Relaxed structures: amorphous Al87Ba13 oxynitride with 38% N

A learned potential made each cell by melting and quenching, and DFT then relaxed it at 0 K.

A cell of the glass, with its volume free (Al38Ba6N20O33), relaxed in r2SCAN+rVV10:
97
Lattice="10.6369 0 0 0 10.6369 0 0 0 10.6369" pbc="T T T"
N 0.9 0.34 0.078
O 9.56 3.522 0.379
O 6.127 10.515 0.55
O 5.488 6.776 0.599
Al 4.4 5.361 0.828
Ba 3.69 9.114 0.876
Al 1.79 5.197 1.13
N 0.033 8.235 1.132
N 1.851 3.255 1.22
Al 6.432 3.296 1.238
Al 7.036 6.133 1.212
N 4.616 3.572 1.316
Al 8.548 1.241 1.474
Al 0.17 10.017 1.497
Al 0.03 3.473 1.845
N 0.145 5.455 1.838
O 8.868 10.162 1.835
O 3.213 5.899 2.049
N 7.952 7.41 2.106
O 4.046 0.862 2.178
N 7.023 1.887 2.235
Al 9.794 7.003 2.156
Al 5.794 0.454 2.265
O 10.004 1.791 2.28
Al 3.394 2.581 2.333
N 7.148 4.683 2.32
Al 7.809 9.12 2.892
O 0.91 10.099 3.1
N 6.156 9.655 3.46
Al 0.347 5.388 3.673
Al 7.67 5.91 3.722
O 3.813 8.168 3.71
Al 7.093 3.077 3.796
N 0.275 3.603 3.83
Al 3.44 6.432 3.781
Al 10.081 2.039 4.039
N 9.514 6.377 4.079
N 3.119 2.627 4.154
O 8.882 9.325 4.358
Al 5.502 8.159 4.537
Al 10.582 9.831 4.493
O 8.503 2.358 4.643
N 1.932 5.718 4.626
Ba 3.121 10.487 4.565
O 5.866 2.216 4.718
O 4.967 6.278 4.718
Al 1.822 3.649 4.826
O 7.059 4.61 4.882
O 7.248 7.282 4.999
Al 9.106 7.754 5.223
O 0 0.798 5.251
O 0.276 8.382 5.435
Al 4.365 2.541 5.507
Al 1.438 7.051 5.82
Ba 7.244 0.471 5.929
Al 5.631 5.08 5.893
Ba 9.299 4.354 6.234
O 1.154 3.004 6.374
O 4.321 4.052 6.363
O 5.741 8.672 6.388
O 4.283 1.225 6.711
O 2.701 7.857 6.67
Al 0.602 1.413 6.907
O 0.406 6.199 6.973
Al 6.909 7.307 6.975
O 8.703 7.73 7.046
N 6.461 5.552 7.524
N 1.754 0.175 7.575
Al 2.317 9.012 7.895
Al 10.195 7.321 7.962
O 9.901 0.894 8.08
Ba 2.316 4.688 8.099
Al 5.419 9.298 8.097
Al 3.419 0.739 8.167
N 8.666 3.665 8.547
O 6.61 10.57 8.457
Al 6.922 4.06 8.728
O 6.281 7.848 8.715
N 0.624 8.573 8.808
N 3.816 9.64 8.792
Al 0.515 10.469 8.983
O 0.69 2.726 9.158
Al 5.753 6.242 9.291
Al 9.584 2.284 9.355
O 3.301 2.006 9.504
O 9.87 6.412 9.503
N 4.471 4.982 9.629
Al 6.706 0.965 9.884
N 6.254 2.74 9.885
Al 9.113 4.831 9.901
Al 4.499 3.195 10.108
O 7.409 5.526 10.151
Ba 8.219 8.909 10.197
O 8.48 1.119 10.32
O 1.922 6.227 10.342
Al 0.622 7.388 10.313
Al 1.659 2.028 10.449

A cell of the glass, with its volume free (Al39Ba6N21O33), relaxed in r2SCAN+rVV10:
99
Lattice="10.723 0 0 0 10.723 0 0 0 10.723" pbc="T T T"
N 9.951 3.965 0.112
N 9.818 9.195 0.2
O 4.435 6.65 0.272
Al 9.172 5.682 0.373
Al 9.432 0.325 0.534
O 2.958 1.746 0.681
O 7.184 2.729 0.673
N 7.215 5.612 0.825
Al 2.952 8.933 0.878
Al 7.995 8.969 0.945
Al 6.594 1.093 1.145
O 4.5 3.679 1.431
Al 6.305 4.056 1.448
Al 0.302 8.256 1.351
N 10.675 1.284 1.463
Al 1.375 5.516 1.473
N 10.434 6.403 1.541
N 7.897 10.677 1.491
Al 10.459 3.051 1.638
O 1.617 9.753 1.688
Al 1.636 0.822 1.816
Al 4.147 6.731 2.124
O 4.096 8.526 2.175
O 7.743 7.949 2.317
O 5.316 1.191 2.412
O 1.145 3.982 2.356
O 2.461 6.459 2.447
Al 3.834 2.288 2.498
Al 7.15 6.291 2.588
O 9.641 3.307 3.205
O 6.932 3.976 3.17
N 5.422 6.11 3.247
O 10.646 8.382 3.22
N 2.531 1.255 3.307
Al 9.959 6.774 3.266
Ba 9.385 10.686 3.692
O 8.376 6.16 3.876
Al 0.429 4.038 4.007
O 4.587 3.024 4.109
Ba 5.996 8.726 4.113
Ba 2.319 9.071 4.148
Al 5.553 1.496 4.189
Al 8.169 3.062 4.153
Al 5.584 4.566 4.313
N 7.323 1.505 4.472
O 10.671 5.716 4.595
Al 1.799 1.474 4.981
O 0.694 0.012 5.292
N 1.129 3.147 5.364
Al 8.95 5.479 5.414
O 5.367 0.196 5.558
N 8.833 3.675 5.784
Al 7.069 0.679 6.083
N 6.013 4.558 6.113
O 3.027 1.175 6.161
O 5.581 7.437 6.218
O 3.342 9.05 6.581
N 8.582 10.55 6.629
Al 10.538 3.258 6.667
Al 10.455 10.609 6.764
Al 6.522 6.136 6.949
N 8.42 6.39 6.853
Ba 1.039 6.992 6.925
Al 4.036 10.671 6.874
Al 7.296 3.522 6.993
Ba 3.369 3.555 7.008
N 10.432 1.598 7.466
Al 4.478 7.961 7.484
N 6.798 1.763 7.558
N 0.15 4.685 7.907
O 0.093 9.213 7.914
Al 8.624 1.266 7.97
O 5.327 9.383 8.198
Al 9.117 5.347 8.262
O 3.302 6.836 8.268
Ba 8.13 8.546 8.279
O 4.025 0.927 8.452
N 8.004 3.941 8.628
O 6.094 6.59 8.635
Al 5.541 1.84 8.924
Al 0.275 1.485 9.184
O 1.624 2.627 9.401
O 4.598 3.234 9.451
O 1.311 0.081 9.643
Al 0.731 4.199 9.589
O 9.259 6.521 9.577
N 9.168 1.309 9.742
Al 0.553 9.164 9.65
Al 2.942 0.745 9.856
Al 5.429 9.756 9.89
Al 2.892 6.587 9.965
Al 8.481 3.037 10.109
O 5.993 0.68 10.224
Al 6.146 6.67 10.364
O 3.796 9.983 10.504
N 2.168 4.966 10.553
N 1.719 7.949 10.554
O 6.572 8.51 10.578
Al 3.381 3.494 10.69

A cell of the glass, with its volume free (Al38Ba6N20O33), relaxed in r2SCAN+rVV10:
97
Lattice="10.7331 0 0 0 10.7331 0 0 0 10.7331" pbc="T T T"
O 8.51 9.69 0.108
N 8.947 2.349 0.265
Ba 0.525 4.796 0.659
Ba 3.556 7.766 0.791
Al 10.402 1.55 1.02
Al 8.066 3.614 1.198
Ba 2.662 0.592 1.398
N 5.492 5.933 1.517
O 5.111 0.767 1.636
N 6.433 3.184 1.734
N 6.743 8.707 1.704
O 0.914 2.504 1.774
O 10.104 0.122 1.994
Al 8.425 9.839 1.968
O 1.244 8.686 2.212
O 2.387 6 2.344
O 9.064 4.244 2.455
Al 5.732 10.055 2.45
Al 5.438 4.422 2.562
Al 6.205 7.212 2.612
O 4.03 9.47 2.733
O 7.419 0.335 2.772
Al 5.588 1.987 2.791
O 10.388 6.37 2.883
Al 1.166 7.128 3.023
O 4.165 3.154 3.11
Al 0.173 9.734 3.067
O 9.263 9.002 3.353
Al 8.925 5.653 3.466
O 7.435 6.58 3.709
Al 3.304 6.142 3.88
N 4.857 7.113 4.051
Ba 0.789 3.448 4.2
Al 4.388 8.875 4.341
O 6.056 9.568 4.324
O 5.773 4.522 4.431
Al 7.087 0.246 4.508
N 5.768 1.553 4.62
N 1.952 7.168 4.694
N 0.582 10.029 4.888
Al 4.297 3.295 4.993
O 3.07 4.745 4.969
Al 6.18 6.18 5.015
O 8.954 5.059 5.117
Al 9.396 9.31 5.07
N 8.518 0.051 5.726
Al 0.942 8.308 5.74
N 3.141 1.738 5.818
N 3.623 9.699 5.805
Al 2.103 0.127 5.864
Al 4.73 0.601 5.904
Ba 7.665 3.046 5.868
N 9.833 7.882 6.108
Al 2.131 5.925 6.158
Al 9.797 6 6.296
O 10.518 2.413 6.479
N 0.589 5.119 6.456
Al 10.12 0.739 6.781
N 6.312 6.334 6.808
O 4.77 3.496 6.865
Al 3.492 8.132 6.971
O 6.001 0.409 7.166
O 3.557 6.18 7.248
N 1.737 7.95 7.269
O 1.042 0.217 7.354
Al 7.602 10.536 7.375
Al 0.579 3.715 7.546
Al 3.353 2.495 7.601
Al 5.591 4.871 7.664
Al 9.288 7.936 7.88
O 7.711 8.81 7.919
O 9.084 6.18 8.049
Al 6.292 7.674 8.008
O 4.774 8.58 8.07
O 7.091 3.973 8.189
N 8.976 0.598 8.346
N 2.22 3.727 8.395
N 3.56 1.058 8.772
O 9.916 3.682 8.755
Al 3.024 5.341 8.78
Al 8.468 4.75 8.914
Al 1.822 0.341 9.006
Al 1.48 8.111 9.023
Al 4.229 10.055 9.034
O 10.392 8.616 9.106
O 4.851 5.17 9.345
Al 9.662 2.01 9.391
O 2.02 6.496 9.729
N 2.527 9.476 9.699
Al 9.784 10.206 9.699
O 6.564 7.316 9.784
Ba 6.093 1.859 10.048
O 5.687 10.002 10.034
N 0.322 0.835 10.067
O 7.811 4.955 10.568
Al 6.148 5.725 10.581
Al 6.88 8.888 10.636

A cell of the glass, with its volume free (Al41Ba5N21O35), relaxed in r2SCAN+rVV10:
102
Lattice="10.7726 0 0 0 10.7726 0 0 0 10.7726" pbc="T T T"
N 6.218 2.889 0.08
Al 0.709 3.585 0.3
O 8.718 1.683 0.684
N 2.876 9.019 1.043
Ba 0.037 6.884 1.116
Al 3.788 10.667 1.119
O 7.305 5.492 1.205
Al 5.5 5.615 1.241
N 3.454 1.893 1.345
O 0.528 0.704 1.385
N 2.544 6.201 1.538
Al 1.237 9.85 1.503
O 5.464 10.292 1.544
Al 5.088 2.779 1.619
Ba 7.413 8.364 1.678
O 5.215 7.203 1.97
Al 3.516 7.658 2.032
N 1.107 3.531 2.13
Al 7.923 1.666 2.354
N 4.724 4.43 2.492
Al 2.75 4.695 2.483
Al 1.974 1.787 2.599
Al 8.071 4.856 2.601
O 0.169 8.97 2.637
O 2.441 10.752 2.746
O 6.107 1.898 2.762
Al 5.925 0.158 3.11
N 7.756 0.012 3.235
O 9.666 5.466 3.175
N 8.55 3.145 3.316
Al 10.446 3.801 3.331
O 3.164 8.086 3.791
O 7.268 5.796 3.928
Al 5.569 5.055 4.081
O 2.41 5.226 4.14
Al 3.034 9.848 4.122
O 10.428 0.776 4.177
Al 0.045 9.766 4.171
O 4.747 10.367 4.338
N 2.21 2.176 4.478
Al 8.746 0.383 4.694
Al 8.859 5.734 4.909
Al 3.008 6.69 4.874
O 0.254 4.041 4.993
Al 7.585 3.136 5.105
Al 2.047 3.865 5.229
O 4.678 6.177 5.175
O 9.368 9.596 5.288
N 1.552 10.007 5.266
Al 1 1.136 5.422
N 5.896 3.833 5.374
O 9.702 7.015 5.58
O 7.994 1.459 5.92
Ba 4.498 1.797 5.922
N 8.56 4.352 6.142
O 2.226 7.271 6.341
Ba 5.86 8.697 6.314
Al 10.228 3.663 6.507
Al 4.749 4.872 6.622
Al 9.452 8.373 6.558
N 10.62 1.865 6.766
N 2.981 4.26 6.778
Al 1.6 8.973 6.765
O 5.226 0.034 7.632
O 2.261 0.969 7.557
Al 8.98 1.523 7.621
O 8.079 8.451 7.6
O 0.038 8.848 7.615
Al 7.471 4.287 7.713
O 4.727 6.553 7.69
O 0.354 4.374 7.807
Al 3.146 7.299 7.895
O 5.676 4.051 7.982
N 2.935 9.097 7.988
Al 3.587 10.74 8.24
Al 0.694 1.3 8.316
Al 2.127 3.967 8.4
N 8.208 2.846 8.584
O 7.351 5.859 8.569
N 9.87 0.419 8.987
Al 8.145 7.472 9.134
Al 5.738 6.399 9.17
O 3.498 3.013 9.275
Al 10.52 5.131 9.269
O 9.769 6.662 9.306
Al 10.189 9.383 9.265
Al 5.104 3.699 9.633
O 2.668 7.245 9.575
O 6.439 7.875 9.786
Ba 6.628 10.726 9.774
N 3.49 0.082 10.04
N 1.011 2.106 9.972
N 1.495 4.864 9.987
Al 2.565 9.056 9.972
O 8.823 8.815 10.236
N 4.73 5.4 10.335
Al 2.833 1.772 10.36
Al 8.062 3.075 10.397
O 0.782 9.34 10.404
O 9.742 4.099 10.643
Al 2.918 5.848 10.59
Al 10.327 1.089 10.732

A cell of the glass, with its volume free (Al38Ba6N20O33), relaxed in r2SCAN+rVV10:
97
Lattice="10.7267 0 0 0 10.7267 0 0 0 10.7267" pbc="T T T"
O 2.653 1.392 0.038
O 1.5 5.832 0.135
Al 9.393 0.937 0.323
Al 1.48 0.093 0.382
N 1.959 9.005 0.497
N 7.609 0.627 0.558
O 10.354 10.097 0.707
Al 6.847 2.256 0.916
N 9.719 7.452 0.966
Al 3.702 8.697 0.972
Ba 4.32 5.305 1.144
O 7.665 3.838 1.151
Al 6.44 9.979 1.201
O 10.325 1.942 1.361
N 4.581 10.464 1.362
Al 7.823 7.161 1.501
Al 0.443 8.624 1.572
O 1.724 0.466 2.179
N 6.969 8.646 2.313
N 3.869 7.717 2.489
O 6.537 2.334 2.635
Al 3.418 0.412 2.747
Al 0.682 1.813 2.721
O 1.713 3.221 2.683
O 7.194 5.913 2.761
Al 7.542 4.017 2.972
Ba 0.615 5.513 3.143
Al 5.52 7.959 3.153
O 0.861 8.324 3.209
Al 2.594 8.31 3.631
O 3.498 4.84 3.72
O 9.125 4.08 3.784
N 3.912 1.702 4.072
Al 2.812 3.254 4.085
O 3.114 9.937 4.073
Al 5.682 2.331 4.159
O 0.152 1.428 4.323
Ba 8.669 0.086 4.36
Al 6.738 5.903 4.548
N 6.389 4.095 4.598
N 5.463 7.192 4.818
O 2.496 7.175 4.938
Al 3.863 6.043 4.969
Al 3.58 0.276 5.423
Al 9.093 4.716 5.434
N 6.64 1.52 5.473
O 1.788 3.229 5.542
O 8.166 6.223 5.475
O 10.683 5.381 5.797
Al 0.666 1.635 6.014
Al 5.843 8.427 6.149
O 7.311 9.397 6.111
Al 6.751 3.216 6.228
Ba 0.747 8.084 6.37
N 4.709 9.931 6.425
O 2.246 0.709 6.523
Al 6.373 0.173 6.648
O 10.266 0.32 6.617
N 3.935 5.341 6.581
Al 0.999 4.298 6.721
O 8.361 3.785 6.821
O 0.035 2.906 7.344
O 5.556 3.366 7.586
Al 3.894 4.036 7.814
Al 4.2 6.579 7.843
Ba 8.416 7.071 7.817
N 5.626 7.771 7.97
O 1.463 5.16 8.12
Al 4.268 9.188 8.083
N 6.585 0.77 8.317
Al 2.546 0.915 8.32
O 3.018 2.611 8.339
N 2.843 7.915 8.29
Al 10.146 0.221 8.352
Al 9.219 3.315 8.445
Al 6.179 2.378 8.892
N 8.938 9.692 8.984
O 3.901 10.619 9.071
N 1.13 10.668 9.096
O 3.824 5.354 9.184
Al 2.145 6.299 9.223
N 0.229 7.668 9.198
O 9.633 1.679 9.379
O 7.541 3.362 9.358
Al 1.65 8.87 9.373
Al 7.424 10.499 9.49
N 9.608 4.859 9.601
Al 5.981 7.618 9.856
Ba 1.168 3.325 10.19
Al 9.774 8.732 10.209
O 6.433 9.266 10.278
Al 7.952 4.775 10.387
Al 10.526 6.261 10.354
O 5.382 2.253 10.544
Al 4.264 0.822 10.589
N 7.147 6.426 10.583
O 4.416 7.595 10.574

A cell of the glass, with its volume free (Al39Ba6N21O33), relaxed in r2SCAN+rVV10:
99
Lattice="10.7205 0 0 0 10.7205 0 0 0 10.7205" pbc="T T T"
Al 7.925 2.129 0.023
O 9.218 5.955 0.016
Al 4.811 6.246 0.139
N 6.971 0.462 0.168
O 3.377 3.057 0.225
O 4.096 10.464 0.19
Al 10.215 0.722 0.267
N 2.167 8.735 0.463
Al 0.257 8.605 0.713
Al 7.888 9.624 0.737
N 6.449 3.179 0.751
Al 2.434 10.519 0.874
N 6.37 5.99 1.103
N 9.735 9.875 1.124
Al 0.241 3.285 1.329
N 3.305 5.881 1.274
N 9.435 2.167 1.438
Al 3.126 4.027 1.701
Al 2.267 7.353 1.739
Al 9.747 6.192 1.784
N 0.472 7.199 1.896
Al 6.144 4.327 2.126
O 6.968 9.06 2.12
O 1.7 2.906 2.343
Al 6.774 7.347 2.308
O 10.143 4.563 2.355
Ba 5.412 0.909 2.59
O 2.577 10.61 2.701
Al 8.918 3.362 2.811
O 8.417 6.745 2.818
N 4.511 4.111 2.93
O 3.18 7.733 3.221
Al 4.134 6.065 3.384
Ba 8.892 0.009 3.521
Al 1.918 1.427 3.526
N 7.383 4.152 3.477
N 5.891 6.793 3.947
Al 3.201 9.329 3.964
O 3.418 1.895 4.214
Al 7.577 5.863 4.161
O 9.272 2.814 4.473
Al 3.676 3.62 4.524
O 6.812 1.446 4.637
O 3.054 5.316 4.609
O 4.835 9.59 4.57
N 0.572 0.946 4.668
Al 7.502 2.994 4.956
Ba 0.644 6.207 5
Al 5.516 8.07 5.348
O 9.742 9.188 5.4
O 2.087 9.32 5.361
Al 10.645 2.436 5.509
O 8.621 5.965 5.525
Al 0.532 10.155 5.683
O 1.159 3.607 5.868
O 3.97 3.308 6.249
O 4.086 7.616 6.282
Ba 5.064 0.872 6.554
O 7.252 3.669 6.566
Al 8.409 8.935 6.568
N 6.842 7.954 6.731
Al 2.783 8.552 6.909
O 9.672 2.274 7.021
Al 2.403 3.256 7.061
Al 8.314 6.316 7.193
Ba 4.971 5.393 7.267
O 1.372 7.516 7.292
O 8.214 10.502 7.36
N 0.327 10.298 7.566
Al 8.555 3.512 7.719
O 9.315 7.763 7.67
Al 9.659 0.733 7.867
O 9.578 5.055 7.928
O 2.012 1.864 8.093
Al 0.173 8.523 8.069
N 2.982 9.694 8.317
O 2.674 4.182 8.505
O 5.926 10.073 8.635
Al 1.724 0.229 8.664
Al 6.25 8.227 8.728
O 7.422 6.276 8.823
O 5.067 1.897 9.108
Al 7.705 10.472 9.159
N 9.124 0.957 9.539
N 8.173 3.587 9.528
Ba 1.814 6.163 9.577
Al 8.846 7.352 9.572
N 4.706 7.571 9.608
Al 1.992 2.815 9.714
Al 9.751 4.503 9.707
O 5.257 4.831 9.74
O 10.566 8.025 9.745
N 7.736 8.712 9.856
Al 3.569 8.962 9.876
Al 5.399 0.416 9.954
Al 5.027 3.164 10.274
Al 7.044 4.934 10.28
N 0.592 3.865 10.373
N 1.359 0.871 10.501
